Relaxed crystal structures

Sr2Zn2In (C2/c), relaxed in r2SCAN:
{"group": "C2/c", "cell": {"a": 10.471, "b": 6.233, "c": 8.654, "beta": 102.65}, "sites": [["Sr", "8f", 0.1475, 0.1414, 0.1473], ["Zn", "8f", 0.1434, 0.354, 0.4989], ["In", "4e", 0, 0.6292, 0.25]]}

NaCuTe2 (P4/nmm), relaxed in r2SCAN:
{"group": "P4/nmm", "origin": 2, "cell": {"a": 4.281, "c": 11.291}, "sites": [["Na", "2c", 0.25, 0.25, 0.2564], ["Cu", "2a", 0.75, 0.25, 0], ["Te", "2b", 0.75, 0.25, 0.5], ["Te", "2c", 0.25, 0.25, 0.861]]}

NaCuTe2 (P21/c), relaxed in r2SCAN:
{"group": "P2_1/c", "cell": {"a": 5.95, "b": 5.957, "c": 14.097, "beta": 107.29}, "sites": [["Na", "4e", 0.1893, 0.8713, 0.9181], ["Cu", "4e", 0.7511, 0.7075, 0.7515], ["Te", "4e", 0.9891, 0.375, 0.848], ["Te", "4e", 0.6495, 1.041, 0.8504]]}
